Relaxed point defects in STe2Cu2K4 (Pbcn)

Each is one defect in a periodic cell, named by the atoms that it adds and removes. Nearby atoms may have rearranged, and its site needn't be the most stable one. Unless it was free, the lattice is the bulk crystal's, which may come from another functional.

Ni in place of one Cu atom (Cu15K32NiS8Te16, charge +1, atomic moments summing to 1.7 μB), loosely relaxed in r2SCAN:
72
Lattice="0 9.0672 10.6709 0 9.0672 -10.6709 -13.5845 9.0672 0" pbc="T T T"
Cu -7.791 14.987 -8.853
S -0.002 8.797 -8.027
S -6.804 13.286 -8.009
Cu -0.967 10.522 -7.193
Cu -5.791 14.959 -7.143
K -9.731 13.049 -6.906
K -10.597 17.589 -6.892
Te -2.298 12.191 -6.108
K -0.986 6.422 -5.994
K -5.864 11.014 -6.01
K -7.737 16.175 -4.669
Te -9.088 10.479 -4.563
Te -11.315 15.021 -4.606
Te -9.073 19.531 -4.564
K -12.604 20.74 -4.589
K -2.962 9.591 -3.746
K -3.854 14.169 -3.732
Cu -7.799 12.237 -3.52
Cu -12.593 16.777 -3.547
S -0.01 9.385 -2.675
S -6.795 13.917 -2.661
Cu -1.002 7.693 -1.825
Cu -5.794 12.227 -1.815
Cu -0.996 16.79 -1.787
K -10.616 9.534 -1.637
K -9.729 14.167 -1.614
K -10.648 18.679 -1.568
K -9.713 23.2 -1.566
Te -2.253 5.914 -0.77
Te -4.494 10.473 -0.771
Te -4.527 19.529 -0.769
K -1.066 2.556 -0.729
K -5.823 7.106 -0.672
K -0.963 11.642 -0.655
Te -2.267 15.028 -0.727
K -5.855 16.179 -0.667
K -12.598 24.555 0.646
K -7.669 10.978 0.674
K -12.639 15.646 0.653
K -7.771 20.077 0.673
Te -9.093 7.675 0.771
Te -11.296 12.145 0.788
Te -9.118 16.691 0.77
Te -11.289 21.257 0.758
K -3.89 4.001 1.544
K -2.934 8.518 1.561
K -3.85 13.049 1.57
K -3.005 17.588 1.562
Cu -7.81 14.947 1.811
Cu -12.579 19.506 1.813
Ni -12.643 10.514 1.885
S -0.001 8.761 2.675
S -6.794 13.273 2.666
Cu -1.004 10.448 3.521
Cu -5.796 14.968 3.511
K -9.68 13.068 3.844
K -10.653 17.594 3.782
Te -4.493 7.649 4.562
Te -2.301 12.192 4.574
Te -4.499 16.728 4.554
K -0.97 6.522 4.671
K -5.817 11.009 4.672
K -7.748 16.19 6.012
K -12.628 20.711 5.977
Te -11.308 15.004 6.115
K -2.947 9.611 6.898
K -3.862 14.14 6.905
Cu -7.79 12.241 7.134
Cu -12.599 16.764 7.151
S -6.79 13.922 7.998
S -13.582 18.463 8.003
Cu -5.803 12.231 8.859

Ni in place of one Cu atom (Cu15K32NiS8Te16, charge +3), loosely relaxed in r2SCAN:
72
Lattice="0 9.0672 10.6709 0 9.0672 -10.6709 -13.5845 9.0672 0" pbc="T T T"
S -13.162 19.075 -9.024
Cu -7.785 15.026 -8.8
S -6.791 13.304 -8.017
Cu -0.656 11.238 -7.653
Cu -5.723 14.956 -7.197
K -10.724 18.022 -7.079
K -9.694 12.959 -6.925
Te -2.223 12.217 -6.108
K -1.39 6.185 -5.963
K -5.898 11.127 -5.92
Te -11.628 15.173 -5.301
K -7.718 16.06 -4.893
K -12.6 20.759 -4.54
Te -9.255 10.572 -4.38
Te -9.133 19.255 -4.238
K -2.91 9.503 -3.921
Cu -12.707 16.81 -3.873
K -3.735 14.17 -3.569
Cu -7.79 12.235 -3.429
S -0.017 9.318 -2.742
S -6.792 13.958 -2.641
K -10.038 14.222 -2.381
Cu -0.964 7.582 -1.938
Cu -5.759 12.244 -1.867
Cu -0.823 16.798 -1.645
K -9.917 23.276 -1.521
K -10.809 9.79 -1.251
K -10.841 18.41 -1.35
Te -2.341 5.848 -0.968
Te -4.373 10.474 -0.971
K -1.174 2.52 -0.814
K -0.912 11.655 -0.744
Te -4.593 19.439 -0.709
K -5.819 6.998 -0.632
Te -2.101 15.109 -0.474
K -5.866 16.065 -0.413
K -7.799 20.447 0.421
K -7.366 10.759 0.67
Te -9.076 7.687 0.794
Te -10.203 12.864 0.818
Te -9.486 15.955 0.816
Te -11.277 21.115 0.803
K -13.037 15.199 0.999
K -12.49 24.447 1.196
K -3.853 3.979 1.55
K -2.948 8.46 1.458
K -3.762 12.922 1.573
Ni -12.025 11.716 1.725
K -2.745 17.862 1.715
Cu -8.022 14.25 1.792
Cu -12.651 19.429 1.847
S -0.047 8.674 2.692
S -6.641 12.972 2.804
Cu -1.136 10.3 3.542
Cu -5.938 14.867 3.464
K -10.653 17.58 3.787
K -9.36 12.966 4.403
Te -4.748 16.741 4.411
Te -4.389 7.575 4.538
Te -2.478 11.966 4.655
K -0.955 6.539 4.816
K -5.881 10.748 4.924
K -12.728 20.649 5.817
Te -11.299 15.05 6.111
K -7.802 16.385 6.342
K -4.13 14.081 6.788
K -2.973 9.437 7.045
Cu -12.506 16.807 7.224
Cu -7.889 12.031 7.377
S -13.56 18.483 8.006
S -6.947 13.805 8.117
Cu -5.774 12.163 8.852

Ni in place of one Cu atom (Cu15K32NiS8Te16, charge -1), relaxed in r2SCAN:
72
Lattice="0 9.0672 10.6709 0 9.0672 -10.6709 -13.5845 9.0672 0" pbc="T T T"
Cu -7.742 14.923 -8.879
S -6.77 13.247 -7.972
S -0.027 8.78 -7.949
Cu -0.994 10.607 -7.288
Cu -5.78 14.951 -7.131
K -10.655 17.674 -6.992
K -9.729 13.068 -6.89
Te -2.377 12.224 -6.062
K -0.942 6.513 -6.041
K -5.833 11.011 -5.954
K -12.643 20.563 -4.893
K -7.784 16.178 -4.665
Te -11.274 15.031 -4.566
Te -9.122 10.461 -4.529
Te -9.048 19.515 -4.525
K -2.903 9.611 -3.813
K -3.892 14.179 -3.762
Cu -7.827 12.233 -3.508
Cu -12.591 16.766 -3.516
S -0.005 9.384 -2.652
S -6.823 13.919 -2.65
Cu -1.001 7.698 -1.784
Cu -5.804 12.233 -1.813
Cu -1.019 16.748 -1.848
K -10.669 18.679 -1.55
K -9.747 23.193 -1.575
K -10.736 9.603 -1.481
K -9.764 14.113 -1.516
Te -2.273 5.906 -0.76
Te -4.497 10.472 -0.794
Te -2.316 15.02 -0.76
Te -4.542 19.518 -0.761
K -5.796 7.12 -0.698
K -0.944 11.709 -0.736
K -5.846 16.181 -0.649
K -0.881 2.396 -0.45
K -7.798 11.016 0.648
Te -9.008 7.62 0.735
K -12.626 15.441 0.717
K -7.765 20.093 0.685
K -12.626 24.749 0.692
Te -11.269 12.149 0.791
Te -9.077 16.747 0.79
Te -11.321 21.284 0.79
K -3.825 3.946 1.57
K -2.931 8.523 1.551
K -3.87 13.053 1.553
K -2.917 17.621 1.617
Cu -7.818 14.954 1.821
Cu -12.594 19.487 1.796
Ni -12.586 10.406 1.882
S -0.003 8.729 2.658
S -6.809 13.263 2.661
Cu -0.989 10.421 3.527
Cu -5.815 14.941 3.537
K -9.768 12.976 3.755
K -10.671 17.579 3.787
Te -2.279 12.202 4.54
Te -4.532 7.69 4.562
Te -4.547 16.712 4.586
K -0.982 6.451 4.667
K -5.844 11.025 4.657
K -7.786 16.169 6.014
Te -11.306 14.946 6.089
K -12.644 20.773 6.079
K -2.964 9.646 6.905
K -3.83 14.135 6.903
Cu -12.58 16.731 7.112
Cu -7.78 12.24 7.152
S -0.029 9.349 7.925
S -6.781 13.928 8.005
Cu -5.798 12.232 8.866

Ni in place of one Cu atom (Cu15K32NiS8Te16, atomic moments summing to 1 μB), loosely relaxed in r2SCAN:
72
Lattice="0 9.0672 10.6709 0 9.0672 -10.6709 -13.5845 9.0672 0" pbc="T T T"
Cu -7.782 14.965 -8.864
S -0.02 8.788 -8.027
S -6.79 13.276 -8.004
Cu -0.985 10.533 -7.215
Cu -5.785 14.957 -7.142
K -9.729 13.058 -6.905
K -10.651 17.643 -6.938
Te -2.317 12.204 -6.083
K -0.966 6.484 -6.028
K -5.841 11.021 -6.001
K -7.762 16.173 -4.679
K -12.62 20.695 -4.683
Te -9.089 10.474 -4.563
Te -11.299 15.023 -4.597
Te -9.065 19.526 -4.552
K -2.946 9.605 -3.764
K -3.857 14.166 -3.745
Cu -7.8 12.238 -3.527
Cu -12.592 16.768 -3.535
S -0.007 9.384 -2.671
S -6.798 13.918 -2.663
Cu -1.005 7.699 -1.809
Cu -5.799 12.229 -1.811
Cu -1.003 16.774 -1.803
K -10.656 9.589 -1.571
K -9.743 14.146 -1.585
K -10.655 18.676 -1.565
K -9.724 23.205 -1.569
Te -2.272 5.92 -0.768
Te -4.504 10.472 -0.766
Te -4.53 19.528 -0.767
K -5.82 7.108 -0.675
K -0.961 11.651 -0.674
Te -2.28 15.013 -0.743
K -5.846 16.174 -0.657
K -0.949 2.518 -0.607
K -7.744 11.008 0.676
K -12.622 15.544 0.666
K -7.766 20.077 0.676
K -12.612 24.631 0.675
Te -9.063 7.659 0.757
Te -11.259 12.183 0.758
Te -9.099 16.715 0.77
Te -11.301 21.266 0.763
K -3.856 3.979 1.559
K -2.934 8.515 1.56
K -3.859 13.052 1.568
K -2.961 17.598 1.568
Cu -7.806 14.956 1.817
Cu -12.58 19.495 1.802
Ni -12.622 10.519 1.909
S 0 8.748 2.665
S -6.795 13.276 2.672
Cu -0.997 10.437 3.522
Cu -5.794 14.959 3.531
K -9.73 13.029 3.776
K -10.656 17.582 3.779
Te -4.505 7.661 4.566
Te -2.289 12.198 4.563
Te -4.513 16.733 4.566
K -0.972 6.49 4.664
K -5.825 11.017 4.667
K -7.761 16.18 6.006
K -12.632 20.728 6.013
Te -11.301 14.992 6.102
K -2.945 9.622 6.904
K -3.849 14.146 6.9
Cu -7.789 12.242 7.138
Cu -12.592 16.754 7.141
S -0.006 9.38 7.984
S -6.787 13.925 7.997
Cu -5.801 12.232 8.859

Ni in place of one Cu atom (Cu15K32NiS8Te16, charge +2, atomic moments summing to 1 μB), loosely relaxed in r2SCAN:
72
Lattice="0 9.0672 10.6709 0 9.0672 -10.6709 -13.5845 9.0672 0" pbc="T T T"
S -13.172 19.052 -9.003
Cu -7.785 15.026 -8.798
S -6.793 13.3 -8.013
Cu -0.665 11.23 -7.64
Cu -5.707 14.935 -7.179
K -10.712 17.992 -7.069
K -9.691 12.953 -6.92
Te -2.227 12.221 -6.105
K -1.395 6.184 -5.965
K -5.901 11.121 -5.91
Te -11.627 15.172 -5.31
K -7.699 16.06 -4.9
K -12.6 20.758 -4.519
Te -9.248 10.57 -4.378
Te -9.123 19.259 -4.255
K -2.914 9.503 -3.915
Cu -12.708 16.816 -3.883
K -3.738 14.182 -3.567
Cu -7.792 12.249 -3.432
S -0.02 9.316 -2.741
S -6.79 13.965 -2.634
K -10.03 14.235 -2.392
Cu -0.976 7.588 -1.928
Cu -5.751 12.254 -1.856
Cu -0.834 16.813 -1.625
K -9.913 23.271 -1.523
K -10.842 18.419 -1.367
K -10.81 9.767 -1.283
Te -2.336 5.835 -0.96
Te -4.384 10.462 -0.965
K -1.192 2.495 -0.828
K -0.92 11.65 -0.733
Te -4.597 19.431 -0.708
K -5.813 7.002 -0.629
Te -2.096 15.104 -0.455
K -5.842 16.042 -0.403
K -7.794 20.45 0.424
K -7.374 10.775 0.661
Te -9.079 7.694 0.793
Te -10.2 12.864 0.781
Te -9.495 15.976 0.828
Te -11.267 21.101 0.796
K -13.04 15.253 0.976
K -12.49 24.431 1.188
K -3.86 3.974 1.548
K -2.948 8.46 1.464
K -3.764 12.913 1.585
Ni -12.053 11.721 1.715
K -2.764 17.841 1.711
Cu -8.039 14.257 1.774
Cu -12.646 19.421 1.844
S -0.05 8.673 2.694
S -6.645 12.99 2.787
Cu -1.14 10.3 3.543
Cu -5.918 14.867 3.482
K -10.674 17.572 3.814
K -9.334 12.981 4.404
Te -4.741 16.759 4.424
Te -4.388 7.579 4.542
Te -2.472 11.978 4.662
K -0.959 6.553 4.822
K -5.857 10.765 4.899
K -12.736 20.645 5.82
Te -11.302 15.026 6.111
K -7.804 16.381 6.34
K -4.128 14.084 6.777
K -2.967 9.44 7.032
Cu -12.511 16.803 7.211
Cu -7.88 12.038 7.365
S -13.567 18.48 7.995
S -6.939 13.81 8.116
Cu -5.764 12.173 8.861
